Relaxed crystal structures

AgMg2GaSe4 (Pmn21), relaxed in r2SCAN:
{"group": "Pmn2_1", "cell": {"a": 8.465, "b": 7.11, "c": 6.822}, "sites": [["Mg", "4b", 0.252, 0.3267, 0.496], ["Ag", "2a", 0, 0.8393, 0.4964], ["Ga", "2a", 0, 0.1772, -0.0054], ["Se", "2a", 0, 0.1875, 0.3484], ["Se", "2a", 0, 0.8542, 0.8865], ["Se", "4b", 0.2346, 0.3306, 0.8737]]}

AgMg6GaSe8 (F-43m), relaxed in r2SCAN:
{"group": "F-43m", "cell": {"a": 11.879}, "sites": [["Ag", "4a", 0, 0, 0], ["Ga", "4b", 0.5, 0.5, 0.5], ["Mg", "24g", 0.0096, 0.25, 0.25], ["Se", "16e", 0.1264, 0.1264, 0.1264], ["Se", "16e", 0.6202, 0.6202, 0.6202]]}

AgMg6GaSe8 (P-42m), relaxed in r2SCAN:
{"group": "P-42m", "cell": {"a": 5.974, "c": 11.629}, "sites": [["Ag", "1a", 0, 0, 0], ["Ga", "1d", 0.5, 0.5, 0], ["Mg", "4m", 0, 0.5, 0.2458], ["Mg", "1c", 0, 0, 0.5], ["Mg", "1b", 0.5, 0.5, 0.5], ["Se", "4n", 0.2661, 0.2661, 0.1203], ["Se", "4n", 0.2477, 0.2477, 0.6272]]}

AgMg4GaS6 (P3), relaxed in r2SCAN:
{"group": "P3", "cell": {"a": 6.943, "c": 6.436}, "sites": [["Mg", "1a", 0, 0, 0], ["Ag", "1b", "1/3", "2/3", -0.0066], ["Ga", "1c", "2/3", "1/3", 0.9879], ["Mg", "3d", 0.3356, 1.0002, 0.4913], ["S", "1a", 0, 0, 0.3781], ["S", "1b", "1/3", "2/3", 0.3915], ["S", "1c", "2/3", "1/3", 0.3488], ["S", "3d", 0.3489, 0.032, 0.8734]]}

AgMg6ScS8 (Fm-3m), relaxed in r2SCAN:
{"group": "Fm-3m", "cell": {"a": 10.509}, "sites": [["Ag", "4a", 0, 0, 0], ["Sc", "4b", 0.5, 0.5, 0.5], ["Mg", "24d", 0, 0.25, 0.25], ["S", "8c", 0.25, 0.25, 0.25], ["S", "24e", 0.2563, 0, 0]]}

AgMg2ScS4 (Cmmm), relaxed in r2SCAN:
{"group": "Cmmm", "cell": {"a": 10.592, "b": 7.509, "c": 3.741}, "sites": [["Ag", "2a", 0, 0, 0], ["Sc", "2b", 0.5, 0, 0], ["Mg", "4f", 0.25, 0.25, 0.5], ["S", "4g", 0.2564, 0, 0], ["S", "4j", 0, 0.2642, 0.5]]}

Ag2MgSeI2 (Cmc21), relaxed in r2SCAN:
{"group": "Cmc2_1", "cell": {"a": 13.601, "b": 7.811, "c": 7.312}, "sites": [["Ag", "8b", 0.1443, 0.3112, 0.978], ["Mg", "4a", 0, 0.1432, 0.4955], ["I", "8b", 0.1636, 0.3323, 0.3702], ["Se", "4a", 0, 0.1431, 0.8396]]}

LiMg6InS8 (Fm-3m), relaxed in r2SCAN:
{"group": "Fm-3m", "cell": {"a": 10.456}, "sites": [["Li", "4a", 0, 0, 0], ["In", "4b", 0.5, 0.5, 0.5], ["Mg", "24d", 0, 0.25, 0.25], ["S", "8c", 0.25, 0.25, 0.25], ["S", "24e", 0.2506, 0, 0]]}

NaMg6GaS8 (Fm-3m), relaxed in r2SCAN:
{"group": "Fm-3m", "cell": {"a": 10.441}, "sites": [["Na", "4a", 0, 0, 0], ["Ga", "4b", 0.5, 0.5, 0.5], ["Mg", "24d", 0, 0.25, 0.25], ["S", "8c", 0.25, 0.25, 0.25], ["S", "24e", 0.2632, 0, 0]]}

Li2LaMg12InS16 (P4/mmm), relaxed in r2SCAN:
{"group": "P4/mmm", "cell": {"a": 7.467, "c": 10.539}, "sites": [["In", "1a", 0, 0, 0], ["La", "1d", 0.5, 0.5, 0.5], ["Li", "1c", 0.5, 0.5, 0], ["Li", "1b", 0, 0, 0.5], ["Mg", "2f", 0, 0.5, 0], ["Mg", "2e", 0, 0.5, 0.5], ["Mg", "8r", 0.2476, 0.2476, 0.2468], ["S", "4j", 0.2475, 0.2475, 0], ["S", "4k", 0.2366, 0.2366, 0.5], ["S", "2g", 0, 0, 0.2456], ["S", "2h", 0.5, 0.5, 0.2347], ["S", "4i", 0, 0.5, 0.2501]]}

Li2Mg12ScInS16 (P4/mmm), relaxed in r2SCAN:
{"group": "P4/mmm", "cell": {"a": 7.383, "c": 10.436}, "sites": [["In", "1a", 0, 0, 0], ["Sc", "1d", 0.5, 0.5, 0.5], ["Li", "1c", 0.5, 0.5, 0], ["Li", "1b", 0, 0, 0.5], ["Mg", "2f", 0, 0.5, 0], ["Mg", "2e", 0, 0.5, 0.5], ["Mg", "8r", 0.2504, 0.2504, 0.2504], ["S", "4j", 0.2497, 0.2497, 0], ["S", "4k", 0.2528, 0.2528, 0.5], ["S", "2g", 0, 0, 0.2497], ["S", "2h", 0.5, 0.5, 0.2528], ["S", "4i", 0, 0.5, 0.2501]]}

Li2Mg12InGaS16 (P4/mmm), relaxed in r2SCAN:
{"group": "P4/mmm", "cell": {"a": 7.362, "c": 10.405}, "sites": [["In", "1a", 0, 0, 0], ["Ga", "1d", 0.5, 0.5, 0.5], ["Li", "1c", 0.5, 0.5, 0], ["Li", "1b", 0, 0, 0.5], ["Mg", "2f", 0, 0.5, 0], ["Mg", "2e", 0, 0.5, 0.5], ["Mg", "8r", 0.2512, 0.2512, 0.2516], ["S", "4j", 0.2504, 0.2504, 0], ["S", "4k", 0.26, 0.26, 0.5], ["S", "2g", 0, 0, 0.2518], ["S", "2h", 0.5, 0.5, 0.2618], ["S", "4i", 0, 0.5, 0.2496]]}
